Relaxed point defects in NaBrO2 (P21/c)

Each is one defect in a periodic cell, named by the atoms that it adds and removes. Nearby atoms may have rearranged, and its site needn't be the most stable one. Unless it was free, the lattice is the bulk crystal's, which may come from another functional.

O in place of one Br atom (Br19Na20O41, charge -1), loosely relaxed in r2SCAN:
80
Lattice="0 11.2055 0 1.5235 0 -11.1668 -10.0719 0 -5.5036" pbc="T T T"
Na -8.373 1.687 -15.977
Br -7.477 4.757 -15.631
O -8.467 10.682 -15.247
Br -6.804 10.318 -14.891
O -7.67 3.441 -14.505
Na -5.891 7.391 -14.452
O -3.587 7.795 -13.379
Na -5.554 3.85 -13.294
O -8.009 7.801 -13.334
Br -4.741 0.943 -12.787
O -8.598 1.217 -12.781
O -3.022 0.522 -12.628
O -7.267 0.637 -12.628
O -1.182 6.043 -12.499
O -5.52 6.097 -12.444
Br -8.189 6.48 -12.197
Br -3.833 6.487 -12.241
Na -7.63 9.712 -11.829
O -8.841 2.16 -11.688
O -0.571 2.208 -11.68
Na -2.998 9.521 -11.73
O -4.846 2.24 -11.608
Na -2.665 1.707 -10.562
O -5.027 8.966 -10.578
O -0.724 9.005 -10.578
Na -6.928 1.702 -10.544
Br -6.111 4.713 -9.98
Br -1.763 4.68 -10.009
O -8.757 5.095 -9.768
O -4.425 5.125 -9.784
O -0.07 5.06 -9.834
O -7.014 10.647 -9.665
O -2.645 10.701 -9.666
Br -5.317 10.29 -9.479
Br -0.953 10.34 -9.454
Na -0.129 7.304 -8.955
O -2.013 3.371 -8.881
Na -8.789 7.319 -8.931
Na -4.432 7.349 -8.92
O -6.333 3.427 -8.814
Na 0.403 3.622 -7.795
O -6.52 7.835 -7.797
O -2.17 7.793 -7.797
Na -8.427 3.873 -7.708
Na -4.081 3.876 -7.731
Br -7.638 0.898 -7.212
Br -3.315 0.89 -7.183
O -5.964 0.479 -6.982
O -1.625 0.536 -7.014
O 0.222 5.99 -6.913
O -8.436 6.131 -6.868
O -4.112 6.124 -6.859
Br -6.755 6.542 -6.643
Br -2.42 6.494 -6.649
Na -1.664 9.523 -6.171
O -7.884 2.191 -6.055
O -3.595 2.236 -6.1
Na -5.997 9.502 -6.073
Na -0.795 1.601 -5.142
O -3.694 9.017 -4.992
O 0.603 8.989 -5.038
Na -5.608 1.726 -4.912
O -8.022 9.041 -4.911
Br -0.342 4.616 -4.533
Br -4.726 4.725 -4.426
O -3.025 5.081 -4.253
O -7.328 5.208 -4.235
O -1.282 10.705 -4.086
O -5.624 10.696 -4.048
Br -3.937 10.322 -3.841
Br 0.385 10.257 -3.849
O -0.565 3.336 -3.36
Na -3.065 7.318 -3.379
O -4.986 3.431 -3.28
O -0.798 7.77 -2.263
Na -2.679 3.812 -2.237
Br -1.887 0.89 -1.645
O -0.195 0.485 -1.472
Br -1.031 6.468 -1.114
Na -0.187 9.458 -0.576

O in place of one Br atom (Br19Na20O41, charge -3), loosely relaxed in r2SCAN:
80
Lattice="0 11.2055 0 1.5235 0 -11.1668 -10.0719 0 -5.5036" pbc="T T T"
Na -8.362 1.677 -15.991
Br -7.511 4.702 -15.715
O -8.41 10.683 -15.251
Br -6.745 10.343 -14.894
O -7.633 3.412 -14.516
Na -5.768 7.324 -14.54
O -3.565 7.82 -13.459
O -7.833 7.827 -13.362
Na -5.544 3.911 -13.337
O -8.622 1.16 -12.751
Br -4.734 0.929 -12.733
O -3.032 0.476 -12.555
O -7.283 0.599 -12.577
O -5.442 6.112 -12.51
O -1.447 6.148 -12.403
Br -7.915 6.383 -12.358
Br -3.681 6.437 -12.357
Na -7.512 9.622 -11.794
O -8.873 2.147 -11.697
O -0.537 2.178 -11.688
Na -2.902 9.391 -11.694
O -4.851 2.24 -11.571
Na -6.947 1.741 -10.527
Na -2.644 1.73 -10.524
O -4.929 8.934 -10.493
O -0.664 9.014 -10.515
Br -1.76 4.658 -10.089
Br -6.079 4.775 -9.889
O -0.062 4.978 -9.867
O -8.741 5.096 -9.707
O -4.396 5.172 -9.671
O -6.926 10.657 -9.661
O -2.574 10.724 -9.645
Br -5.235 10.289 -9.444
Br -0.881 10.355 -9.409
O -2.036 3.402 -8.88
Na -0.14 7.195 -8.913
O -6.362 3.446 -8.784
Na -8.903 7.284 -8.839
Na -4.307 7.353 -8.715
Na 0.424 3.648 -7.828
O -2.099 7.824 -7.819
O -6.785 7.92 -7.845
Na -8.454 4.064 -7.599
Na -3.962 4.135 -7.575
Br -7.62 0.898 -7.248
Br -3.29 0.927 -7.193
O -5.95 0.488 -6.97
O -1.609 0.545 -7
O 0.49 5.914 -6.988
O -9.13 6.21 -6.705
O -5.043 6.201 -6.731
Br -6.772 6.563 -6.711
Br -2.283 6.593 -6.47
Na -1.612 9.471 -6.189
O -7.908 2.188 -6.103
O -3.577 2.273 -6.117
Na -5.954 9.469 -6.098
Na -0.81 1.628 -5.125
O 0.671 8.987 -5.04
O -3.697 9.12 -5.018
Na -5.613 1.791 -4.948
O -7.928 9.077 -4.903
Br -0.309 4.627 -4.554
Br -4.753 4.704 -4.45
O -7.346 5.134 -4.358
O -3.05 5.062 -4.288
O -1.229 10.704 -4.111
O -5.606 10.811 -4.048
Br -3.92 10.406 -3.854
Br 0.428 10.235 -3.842
O -0.609 3.323 -3.415
Na -3.046 7.299 -3.395
O -4.975 3.412 -3.276
O -0.965 7.765 -2.315
Na -2.661 3.982 -2.193
Br -1.873 0.84 -1.633
O -0.195 0.386 -1.454
Br -0.998 6.396 -1.169
Na -0.128 9.282 -0.548

O in place of one Br atom (Br19Na20O41, charge -5), loosely relaxed in r2SCAN:
80
Lattice="0 11.2055 0 1.5235 0 -11.1668 -10.0719 0 -5.5036" pbc="T T T"
Na -8.404 1.678 -16.111
Br -7.508 4.699 -15.658
O -8.314 10.703 -15.366
Br -6.592 10.393 -15.117
O -7.654 3.395 -14.474
Na -5.701 7.426 -14.541
O -3.513 7.809 -13.448
Na -5.514 3.893 -13.306
O -7.762 7.845 -13.34
Br -4.783 0.92 -12.733
O -3.074 0.537 -12.552
O -8.652 1.074 -12.549
O -5.397 6.111 -12.52
O -7.307 0.545 -12.398
O -1.404 6.139 -12.374
Br -3.63 6.427 -12.354
Br -7.86 6.396 -12.348
O -0.532 2.172 -11.719
Na -2.936 9.49 -11.705
O -4.901 2.243 -11.562
Na -7.34 9.577 -11.551
O -8.899 2.134 -11.544
O -4.932 8.961 -10.605
Na -2.611 1.691 -10.545
O -0.493 8.966 -10.54
Na -6.95 1.578 -10.38
Br -1.744 4.672 -10.068
Br -6.052 4.777 -9.932
O -0.055 4.995 -9.796
O -8.714 5.135 -9.723
O -4.375 5.203 -9.707
O -2.34 10.738 -9.695
Br -0.649 10.38 -9.504
O -7.888 10.609 -9.389
Br -5.135 10.262 -9.334
O -2.039 3.394 -8.882
Na -0.084 7.251 -8.887
O -6.306 3.457 -8.808
Na -8.898 7.345 -8.846
Na -4.324 7.433 -8.778
O -6.737 7.799 -7.893
O -2.08 7.832 -7.825
Na 0.426 3.581 -7.732
Na -8.415 4.061 -7.626
Na -3.984 4.102 -7.631
Br -7.666 0.964 -7.253
Br -3.25 0.944 -7.239
O -5.978 0.555 -7.08
O -1.575 0.589 -6.958
O 0.549 5.916 -7.005
O -5.002 6.083 -6.783
O -9.098 6.157 -6.708
Br -6.72 6.474 -6.736
Br -2.254 6.591 -6.487
O -3.615 2.289 -6.173
Na -5.937 9.531 -6.188
O -7.859 2.255 -6.072
Na -1.694 9.529 -6.097
O -7.936 9.028 -5.069
O 0.462 8.958 -5.113
O -3.814 9.143 -5.11
Na -0.843 1.459 -4.955
Na -5.587 1.626 -4.932
Br -0.282 4.647 -4.56
Br -4.707 4.678 -4.426
O -7.34 5.117 -4.307
O -3.02 5.094 -4.24
O -5.811 10.696 -4.049
Br 0.447 10.26 -3.914
Br -3.894 10.472 -3.93
O -1.89 10.657 -3.914
O -0.561 3.352 -3.408
Na -2.993 7.456 -3.39
O -4.926 3.392 -3.249
O -0.906 7.726 -2.301
Na -2.613 3.983 -2.151
Br -1.911 0.906 -1.811
O -0.21 0.512 -1.611
Br -0.946 6.371 -1.148
Na -0.099 9.388 -0.686

O in place of one Br atom (Br19Na20O41, charge -2, atomic moments summing to 0.9 μB), loosely relaxed in r2SCAN:
80
Lattice="0 11.2055 0 1.5235 0 -11.1668 -10.0719 0 -5.5036" pbc="T T T"
Na -8.363 1.74 -16.096
Br -7.553 4.666 -15.662
O -8.374 10.759 -15.265
Br -6.717 10.35 -14.938
Na -5.76 7.268 -14.583
O -7.726 3.38 -14.443
O -3.571 7.818 -13.489
Na -5.508 3.944 -13.358
O -7.815 7.806 -13.398
Br -4.645 0.91 -12.779
O -8.752 1.12 -12.576
O -2.998 0.423 -12.509
O -5.453 6.122 -12.525
O -7.506 0.598 -12.442
O -1.459 6.186 -12.375
Br -7.913 6.371 -12.377
Br -3.693 6.45 -12.37
O -0.535 2.185 -11.708
Na -2.871 9.312 -11.684
Na -7.337 9.391 -11.702
O -9.017 2.091 -11.638
O -4.894 2.198 -11.62
O -9.362 8.998 -10.567
Na -2.605 1.731 -10.489
O -4.956 8.955 -10.536
O -0.651 9.029 -10.534
Na -6.889 1.763 -10.402
Br -1.775 4.7 -10.148
Br -6.082 4.794 -9.899
O -0.083 5.027 -9.895
O -8.745 5.107 -9.7
O -4.397 5.174 -9.704
O -6.909 10.683 -9.703
O -2.578 10.704 -9.633
Br -5.226 10.286 -9.445
Br -0.877 10.352 -9.414
O -2.031 3.444 -8.917
Na -0.13 7.227 -8.927
O -6.356 3.454 -8.799
Na -8.896 7.296 -8.805
Na -4.308 7.34 -8.715
Na 0.225 3.779 -7.88
O -2.101 7.818 -7.841
O -6.757 7.91 -7.806
Na -8.448 4.085 -7.591
Na -3.958 4.124 -7.601
Br -7.59 0.902 -7.243
Br -3.228 0.924 -7.239
O -5.91 0.502 -7.003
O -1.545 0.548 -7.029
O 0.481 5.937 -6.987
O -5.045 6.12 -6.746
O -9.136 6.206 -6.652
Br -6.754 6.53 -6.699
Br -2.29 6.585 -6.494
Na -1.584 9.443 -6.213
O -7.86 2.201 -6.107
O -3.479 2.24 -6.109
Na -5.936 9.474 -6.107
Na -1.189 1.69 -5.016
Na -5.559 1.798 -4.984
O -3.696 9.107 -5.04
O -7.912 9.07 -4.909
Br -0.322 4.661 -4.536
Br -4.73 4.672 -4.448
O -7.377 5.036 -4.336
O -3.038 5.062 -4.28
O -1.215 10.695 -4.136
O -5.571 10.833 -4.037
Br 0.457 10.268 -3.892
Br -3.885 10.398 -3.884
O -0.625 3.351 -3.404
Na -3.026 7.295 -3.384
O -4.938 3.387 -3.262
O -0.943 7.777 -2.298
Na -2.653 4.027 -2.15
Br -1.853 0.855 -1.659
O -0.175 0.416 -1.481
Br -0.991 6.428 -1.129
Na -0.139 9.318 -0.569

O in place of one Br atom (Br19Na20O41, charge -4, atomic moments summing to 0.9 μB), loosely relaxed in r2SCAN:
80
Lattice="0 11.2055 0 1.5235 0 -11.1668 -10.0719 0 -5.5036" pbc="T T T"
Na -8.398 1.72 -16.164
Br -7.535 4.646 -15.62
O -8.284 10.755 -15.385
Br -6.556 10.414 -15.163
Na -5.69 7.4 -14.562
O -7.718 3.371 -14.4
O -3.511 7.811 -13.443
Na -5.475 3.922 -13.319
O -7.734 7.859 -13.33
Br -4.663 0.924 -12.874
O -3.006 0.509 -12.548
O -5.415 6.118 -12.53
O -8.778 1.001 -12.385
Br -7.839 6.384 -12.377
O -7.521 0.513 -12.294
O -1.442 6.167 -12.314
Br -3.638 6.43 -12.348
O -4.95 2.181 -11.66
O -0.522 2.196 -11.72
O -8.983 2.112 -11.577
Na -2.896 9.442 -11.645
Na -7.222 9.39 -11.464
O -4.92 8.961 -10.578
O -0.499 9.008 -10.572
Na -2.602 1.725 -10.535
Na -6.843 1.574 -10.293
Br -1.749 4.701 -10.133
Br -6.065 4.761 -9.927
O -0.058 5.03 -9.86
O -8.726 5.093 -9.707
O -4.381 5.148 -9.716
O -2.327 10.783 -9.69
Br -0.634 10.412 -9.521
O -7.879 10.733 -9.499
Br -5.121 10.232 -9.275
O -2.003 3.441 -8.9
Na -8.908 7.324 -8.86
Na -0.066 7.284 -8.925
O -6.328 3.427 -8.819
Na -4.307 7.396 -8.777
O -6.76 7.78 -7.878
O -2.07 7.808 -7.862
Na 0.241 3.761 -7.828
Na -8.428 4.025 -7.612
Na -3.966 4.083 -7.622
Br -7.622 0.965 -7.251
Br -3.2 0.926 -7.245
O -5.935 0.554 -7.064
O -1.533 0.542 -6.954
O 0.547 5.957 -6.997
O -5.021 6.057 -6.775
O -9.115 6.109 -6.697
Br -6.735 6.446 -6.731
Br -2.26 6.58 -6.515
Na -5.901 9.515 -6.198
O -7.824 2.239 -6.055
O -3.509 2.253 -6.132
Na -1.665 9.461 -6.128
O 0.518 8.943 -5.112
O -7.907 9.029 -5.076
O -3.816 9.158 -5.107
Na -1.236 1.509 -4.867
Na -5.548 1.65 -4.945
Br -0.304 4.66 -4.564
Br -4.703 4.687 -4.435
O -7.367 5.043 -4.285
O -3.033 5.159 -4.231
Br 0.473 10.316 -3.997
O -5.796 10.725 -3.979
Br -3.85 10.475 -3.919
O -1.868 10.627 -3.906
O -0.636 3.358 -3.436
Na -2.994 7.465 -3.388
O -4.897 3.398 -3.255
O -0.903 7.725 -2.294
Na -2.629 4.032 -2.136
Br -1.882 0.928 -1.796
O -0.18 0.552 -1.627
Br -0.934 6.384 -1.128
Na -0.101 9.438 -0.713

O in place of one Br atom (Br19Na20O41, charge +2, atomic moments summing to 0.9 μB), loosely relaxed in r2SCAN:
80
Lattice="0 11.2055 0 1.5235 0 -11.1668 -10.0719 0 -5.5036" pbc="T T T"
Na -8.371 1.77 -16.099
Br -7.487 4.697 -15.597
O -8.417 10.806 -15.269
Br -6.803 10.328 -14.895
O -7.732 3.42 -14.438
Na -5.854 7.332 -14.447
O -3.576 7.791 -13.351
Na -5.483 3.896 -13.311
O -7.953 7.766 -13.337
Br -4.638 0.922 -12.83
O -8.684 1.207 -12.7
O -2.975 0.472 -12.589
O -7.481 0.604 -12.529
O -1.186 6.043 -12.47
O -5.508 6.104 -12.417
Br -8.187 6.476 -12.191
Br -3.838 6.52 -12.188
O -8.966 2.092 -11.697
O -4.883 2.19 -11.661
O -0.555 2.197 -11.712
Na -7.44 9.519 -11.698
Na -2.977 9.479 -11.674
Na -2.62 1.728 -10.557
O -5.053 9.016 -10.576
O -0.717 9.057 -10.566
Na -6.889 1.717 -10.455
Br -1.779 4.682 -10.055
Br -6.089 4.709 -10.007
O -0.099 5.068 -9.852
O -8.743 5.086 -9.798
O -4.422 5.152 -9.792
O -6.994 10.689 -9.648
O -2.632 10.738 -9.623
Br -5.324 10.273 -9.406
Br -0.951 10.339 -9.406
Na -0.142 7.303 -8.952
O -2.039 3.414 -8.888
Na -8.816 7.305 -8.895
Na -4.467 7.344 -8.88
O -6.317 3.428 -8.844
Na 0.244 3.746 -7.841
O -6.548 7.815 -7.755
O -2.179 7.804 -7.787
Na -8.402 3.875 -7.73
Na -4.091 3.914 -7.74
Br -3.213 0.914 -7.261
Br -7.562 0.899 -7.235
O -5.895 0.464 -7.005
O -1.541 0.552 -7.048
O 0.237 5.994 -6.93
O -8.458 6.088 -6.837
O -4.117 6.125 -6.84
Br -6.795 6.536 -6.598
Br -2.441 6.531 -6.623
Na -1.61 9.507 -6.159
O -7.812 2.171 -6.07
O -3.5 2.173 -6.104
Na -5.962 9.488 -6.058
Na -1.122 1.68 -5.028
Na -5.581 1.756 -4.966
O -3.7 9.05 -4.997
O 0.634 9.007 -5.033
O -7.997 9.054 -4.863
Br -0.333 4.632 -4.547
Br -4.689 4.706 -4.477
O -3.01 5.101 -4.267
O -7.346 5.145 -4.194
O -1.276 10.713 -4.093
O -5.592 10.773 -4.037
Br 0.394 10.273 -3.858
Br -3.931 10.314 -3.823
O -0.584 3.357 -3.382
Na -3.046 7.314 -3.353
O -4.943 3.432 -3.317
Na -2.646 3.861 -2.24
O -0.802 7.773 -2.219
Br -1.832 0.921 -1.703
O -0.162 0.502 -1.487
Br -1.05 6.499 -1.059
Na -0.192 9.491 -0.587

Na in place of one O atom (Br20Na21O39, charge +1), loosely relaxed in r2SCAN:
80
Lattice="0 11.2055 0 1.5235 0 -11.1668 -10.0719 0 -5.5036" pbc="T T T"
Na -7.763 1.485 -16.092
Br -7.604 4.582 -15.685
O -5.984 4.99 -15.234
O -8.388 10.659 -15.173
Br -6.727 10.173 -14.908
O -8.064 3.257 -14.612
Na -6.037 7.233 -14.364
O -8.086 7.839 -13.372
O -3.458 7.863 -13.367
Na -5.305 3.956 -13.251
Br -4.696 0.894 -12.944
O -3.014 0.531 -12.673
Br -8.981 0.873 -12.685
O -7.304 0.442 -12.577
O -5.357 6.129 -12.421
O -1.042 6.129 -12.421
Br -3.672 6.523 -12.268
Br -8.47 6.706 -11.992
O -4.986 2.176 -11.779
Na -2.986 9.527 -11.757
Na -7.339 9.416 -11.658
O -9.13 2.223 -11.569
O -0.761 2.299 -11.597
Na -2.964 1.741 -10.651
O -0.736 9.105 -10.672
O -5.049 9.031 -10.615
Na -6.927 1.689 -10.528
Br -6.143 4.781 -10.112
O -8.88 5.193 -9.813
Br -2.036 4.902 -9.682
O -4.545 5.302 -9.651
O -2.649 10.801 -9.702
O -6.957 10.7 -9.595
Br -5.258 10.322 -9.457
Br -0.972 10.375 -9.494
Na -0.25 2.589 -9.43
O -0.327 5.029 -9.29
O -2.411 3.321 -9.022
O -6.429 3.456 -9.003
Na 0.005 7.465 -9.05
Na -8.691 7.416 -8.86
Na -4.446 7.458 -8.859
Na -8.408 3.885 -7.819
Na -4.293 3.912 -7.681
O -6.495 7.813 -7.695
O -1.961 7.856 -7.734
Br -7.39 0.949 -7.293
Na 0.831 4.17 -7.283
Br -3.211 0.949 -7.245
O -1.496 0.635 -7.098
O -5.758 0.411 -7.022
O -8.362 6.008 -6.814
O -3.976 6.171 -6.847
Br -6.691 6.464 -6.605
Br -2.316 6.602 -6.579
O -7.546 2.27 -6.151
O -3.46 2.247 -6.102
Na -1.506 9.63 -6.119
Na -5.907 9.439 -6.04
Na -1.236 1.85 -4.989
O -3.565 9.084 -5.011
Na -5.434 1.694 -4.929
O -7.998 8.925 -4.929
O 0.651 9.148 -4.921
Br -4.709 4.755 -4.424
Br -0.517 4.835 -4.349
O -3.067 5.257 -4.15
O -5.577 10.68 -4.058
O -1.246 10.907 -4.028
Br -3.867 10.37 -3.867
Br 0.43 10.471 -3.805
O -4.902 3.419 -3.314
O -0.679 3.454 -3.294
Na -2.939 7.461 -3.31
O -0.649 7.869 -2.181
Na -2.743 3.95 -2.119
Br -1.878 1.03 -1.571
O -0.18 0.732 -1.353
Br -0.899 6.562 -1.05
Na -0.187 9.593 -0.615

Na in place of one O atom (Br20Na21O39, charge -1), loosely relaxed in r2SCAN:
80
Lattice="0 11.2055 0 1.5235 0 -11.1668 -10.0719 0 -5.5036" pbc="T T T"
Na -8.263 1.679 -16.123
Br -7.556 4.656 -15.728
O -8.337 10.681 -15.267
Br -6.667 10.247 -15.01
O -7.811 3.361 -14.535
Na -5.906 7.169 -14.542
Na -5.608 3.808 -13.354
O -7.852 7.732 -13.445
O -3.633 7.815 -13.404
Br -8.959 0.842 -12.767
Br -4.661 0.824 -12.746
O -7.299 0.368 -12.55
O -2.972 0.44 -12.541
O -5.422 5.987 -12.453
O -1.178 6.177 -12.533
Br -3.744 6.41 -12.354
Br -8.299 6.436 -12.24
O -0.586 2.21 -11.676
Na -7.179 9.292 -11.744
Na -2.928 9.394 -11.708
O -4.913 2.125 -11.604
O -9.148 2.176 -11.644
O -0.677 9.074 -10.679
O -4.982 8.949 -10.559
Na -6.984 1.648 -10.519
Na -2.663 1.798 -10.509
O -9.066 9 -10.365
Br -6.205 4.643 -10.11
Br -1.752 4.824 -9.997
O -9.137 5.284 -9.922
O -4.527 4.951 -9.735
O -0.093 5.266 -9.723
O -2.579 10.75 -9.657
Br -0.865 10.417 -9.572
O -6.859 10.693 -9.608
Br -5.198 10.236 -9.391
Br -9.482 10.355 -9.357
O -6.68 3.385 -9.004
Na -4.745 7.145 -9.04
Na 0.161 7.507 -9.034
O -1.983 3.517 -8.852
Na -8.558 7.3 -8.705
Na 0.323 3.807 -7.856
Na -8.534 4.041 -7.71
O -6.531 7.693 -7.726
Na -3.947 4.101 -7.595
Br -3.246 1.045 -7.31
O -1.157 7.989 -7.293
Br -7.473 0.87 -7.214
O -1.529 0.779 -7.134
Br -2.77 7.066 -6.994
O -5.814 0.392 -6.945
O -8.703 6.186 -6.714
Br -6.676 6.311 -6.603
O -4.78 5.928 -6.548
Na -1.778 9.869 -6.296
O -7.734 2.165 -6.074
O -3.538 2.259 -6.096
Na -5.834 9.309 -6.084
Na -0.474 7.399 -5.244
Na -1.159 1.729 -4.99
O -7.939 8.979 -5.011
O -3.576 9.109 -4.965
Na -5.55 1.702 -4.891
Br -4.815 4.56 -4.441
Br -0.696 4.648 -4.441
O -7.392 4.975 -4.266
O -3.144 5.012 -4.18
O -1.083 10.685 -4.207
O -5.557 10.703 -4.001
Br -3.865 10.353 -3.767
Na -3.231 7.236 -3.461
O -0.694 3.327 -3.3
O -5.017 3.325 -3.174
O -0.8 7.683 -2.632
Na -2.845 3.9 -2.098
Br -1.862 0.894 -1.634
O -0.169 0.513 -1.478
Br -0.944 6.472 -1.335
Na -0.102 9.387 -0.686

Na in place of one O atom (Br20Na21O39, charge -3), loosely relaxed in r2SCAN:
80
Lattice="0 11.2055 0 1.5235 0 -11.1668 -10.0719 0 -5.5036" pbc="T T T"
Na -8.274 1.546 -16.021
Br -7.539 4.683 -15.734
Br -6.554 10.354 -15.018
O -8.672 10.611 -15.043
O -7.799 3.384 -14.555
Na -5.855 7.288 -14.549
O -7.794 7.71 -13.411
O -3.54 7.779 -13.442
Na -5.595 3.823 -13.335
Br -8.925 0.863 -12.923
Br -4.681 0.91 -12.781
O -7.256 0.457 -12.61
O -2.975 0.567 -12.639
O -1.151 6.053 -12.591
O -5.359 6.001 -12.461
Br -3.669 6.387 -12.382
Br -8.225 6.378 -12.25
Na -2.84 9.488 -11.815
O -9.147 2.128 -11.675
Na -7.187 9.396 -11.736
O -4.894 2.169 -11.561
O -0.551 2.237 -11.558
O -0.661 9.079 -10.753
O -4.88 8.936 -10.678
Na -7.029 1.628 -10.539
Na -2.657 1.711 -10.494
O -9.003 8.986 -10.375
Br -6.181 4.679 -10.084
Br -1.732 4.869 -9.954
O -9.091 5.199 -9.946
O -4.51 5.018 -9.702
O -0.086 5.356 -9.667
O -6.699 10.697 -9.682
O -2.585 10.689 -9.733
Br -5.012 10.319 -9.585
Br -0.784 10.447 -9.622
Na -4.64 7.256 -9.067
Br -9.453 10.246 -9.138
O -6.628 3.388 -9.005
Na 0.226 7.698 -8.992
O -1.953 3.555 -8.814
Na -8.493 7.453 -8.656
Na 0.335 3.781 -7.843
Na -8.502 4.015 -7.71
O -6.433 7.677 -7.721
Na -3.951 4.048 -7.6
Br -3.252 0.964 -7.256
Br -7.493 0.862 -7.23
O -1.101 7.971 -7.186
O -1.532 0.743 -7.055
O -5.844 0.389 -6.913
Br -2.699 7.018 -6.942
O -8.649 6.184 -6.773
Br -6.62 6.286 -6.621
O -4.727 5.879 -6.524
O -7.776 2.194 -6.123
O -3.612 2.237 -6.12
Na -5.946 9.366 -6.054
Na -1.647 9.85 -6.095
Na -0.317 7.311 -5.203
O -8.081 9.028 -5.031
O -3.795 9.107 -5.049
Na -1.036 1.556 -4.902
Na -5.609 1.561 -4.833
Br -4.812 4.509 -4.459
Br -0.645 4.55 -4.496
O -3.124 4.914 -4.225
O -7.383 5.027 -4.243
O -2.147 10.928 -4.012
Br -3.83 10.441 -3.896
O -6.233 10.642 -3.892
Na -3.231 7.205 -3.602
O -0.659 3.265 -3.313
O -5.03 3.298 -3.175
O -0.833 7.444 -2.858
Na -2.827 3.818 -2.141
Br -1.875 0.979 -1.604
O -0.185 0.554 -1.463
Br -0.929 6.401 -1.435
Na -0.072 9.547 -0.526

Br in place of one O atom (Br21Na20O39, charge +1), loosely relaxed in r2SCAN:
80
Lattice="0 11.2055 0 1.5235 0 -11.1668 -10.0719 0 -5.5036" pbc="T T T"
Na -8.382 1.879 -16.195
Br -7.563 4.72 -15.596
O -8.217 10.871 -15.302
Br -6.547 10.426 -15.206
O -7.819 3.418 -14.45
Na -5.888 7.298 -14.466
O -7.957 7.778 -13.363
O -3.68 7.805 -13.388
Na -5.539 3.857 -13.329
Br -8.818 0.557 -12.962
Br -4.564 0.838 -12.807
O -7.159 0.147 -12.718
O -2.889 0.407 -12.635
O -5.57 6.069 -12.424
O -1.243 6.184 -12.439
Br -3.885 6.491 -12.25
Br -8.226 6.459 -12.239
O -4.771 2.17 -11.691
O -0.563 2.197 -11.707
Na -2.944 9.413 -11.706
Na -7.27 9.273 -11.593
Br -8.918 2.501 -11.114
O -4.982 8.943 -10.559
O -0.66 9.036 -10.571
Na -2.567 1.714 -10.55
Na -6.438 1.564 -10.226
Br -1.842 4.733 -10.1
Br -6.116 4.669 -10.037
O -0.148 5.118 -9.923
O -4.454 5.133 -9.815
O -8.973 5.103 -9.739
O -2.641 10.719 -9.67
O -6.938 10.591 -9.63
Br -5.252 10.204 -9.385
Br -0.977 10.288 -9.395
O -2.057 3.43 -8.952
Na -0.157 7.304 -8.981
Na -8.835 7.335 -8.87
Na -4.466 7.287 -8.92
O -6.328 3.441 -8.809
Na 0.146 3.92 -7.936
Na -8.448 3.875 -7.756
O -6.554 7.782 -7.81
O -2.219 7.814 -7.826
Na -4.096 3.917 -7.74
Br -7.56 0.891 -7.272
Br -3.161 0.935 -7.269
O -5.861 0.52 -7.109
O -1.477 0.553 -7.003
O 0.169 6.066 -6.961
O -8.484 6.097 -6.854
O -4.143 6.126 -6.851
Br -2.449 6.5 -6.694
Br -6.803 6.506 -6.638
Na -5.811 9.462 -6.233
Na -1.548 9.467 -6.157
O -7.788 2.185 -6.12
O -3.47 2.21 -6.111
O -3.642 9.023 -5.078
Na -5.549 1.768 -5.04
O 0.661 8.968 -5.035
O -7.968 8.959 -4.939
Na -1.518 1.715 -4.766
Br -4.783 4.723 -4.445
Br -0.625 4.894 -4.288
O -7.403 5.108 -4.216
O -5.544 10.767 -4.18
O -3.148 5.221 -4.134
O -1.248 10.67 -4.067
Br -3.884 10.3 -3.913
Br 0.439 10.265 -3.882
O -5.013 3.399 -3.323
Na -3.111 7.401 -3.337
O -0.845 3.53 -3.232
O -0.823 7.841 -2.22
Na -2.865 3.942 -2.074
Br -1.831 0.892 -1.674
O -0.137 0.531 -1.479
Br -1.075 6.551 -1.068
Na -0.215 9.505 -0.629

Br in place of one O atom (Br21Na20O39, charge -1), loosely relaxed in r2SCAN:
80
Lattice="0 11.2055 0 1.5235 0 -11.1668 -10.0719 0 -5.5036" pbc="T T T"
Na -8.28 1.653 -16.105
Br -7.574 4.658 -15.75
O -8.291 10.642 -15.445
Br -6.7 10.141 -14.98
O -7.858 3.375 -14.597
Na -5.924 7.251 -14.531
O -7.946 7.742 -13.358
O -3.703 7.787 -13.435
Na -5.765 3.751 -13.294
Br -4.592 0.791 -12.875
O -7.236 0.197 -12.685
Br -9.049 0.384 -12.732
O -2.908 0.393 -12.627
O -5.55 5.994 -12.463
O -1.239 6.254 -12.438
Br -8.247 6.4 -12.259
Br -3.886 6.479 -12.284
O -4.824 2.082 -11.713
O -0.616 2.232 -11.683
Na -7.393 9.334 -11.674
Na -2.942 9.419 -11.716
Br -8.504 3.211 -11.129
O -0.767 9.052 -10.659
Na -6.693 1.322 -10.59
Na -2.646 1.751 -10.563
O -4.911 8.924 -10.525
Br -5.982 4.542 -10.067
Br -1.869 4.818 -10.053
O -0.154 5.142 -9.96
O -4.399 5.22 -9.726
O -6.942 10.452 -9.571
O -2.616 10.8 -9.643
O -9.16 5.611 -9.455
Br -0.923 10.375 -9.513
Br -5.226 10.196 -9.373
O -2.055 3.463 -8.953
Na -0.107 7.376 -9.012
O -6.159 3.378 -8.772
Na -4.436 7.332 -8.842
Na -8.736 7.61 -8.655
Na 0.195 3.827 -8.015
Na -8.417 3.928 -7.937
O -2.165 7.844 -7.786
Na -4.082 3.94 -7.675
O -6.475 7.793 -7.714
Br -7.541 0.879 -7.245
Br -3.243 0.964 -7.19
O 0.154 6.031 -7.052
O -5.871 0.421 -7.013
O -1.577 0.578 -6.896
O -8.416 6.133 -6.767
O -4.078 6.147 -6.799
Br -2.374 6.488 -6.697
Br -6.723 6.479 -6.579
Na -1.483 9.534 -6.166
O -7.754 2.203 -6.128
Na -5.843 9.446 -6.078
O -3.543 2.252 -6.041
O -7.853 8.926 -5.037
O -3.547 9.031 -5.045
Na -5.586 1.689 -4.94
Na -1.19 1.901 -4.912
O 0.64 9.019 -4.94
Br -4.898 4.702 -4.362
O -7.439 5.065 -4.232
Br -0.694 5.061 -4.154
O -3.253 5.172 -4.061
O -5.494 10.667 -4.056
O -1.206 10.843 -4.088
Br -3.793 10.322 -3.885
Br 0.453 10.371 -3.852
Na -3.113 7.381 -3.353
O -5.141 3.366 -3.258
O -0.796 3.591 -3.194
O -0.822 7.92 -2.188
Na -2.831 3.971 -2.047
Br -1.857 0.975 -1.697
O -0.154 0.63 -1.523
Br -1.073 6.619 -1.05
Na -0.23 9.582 -0.69
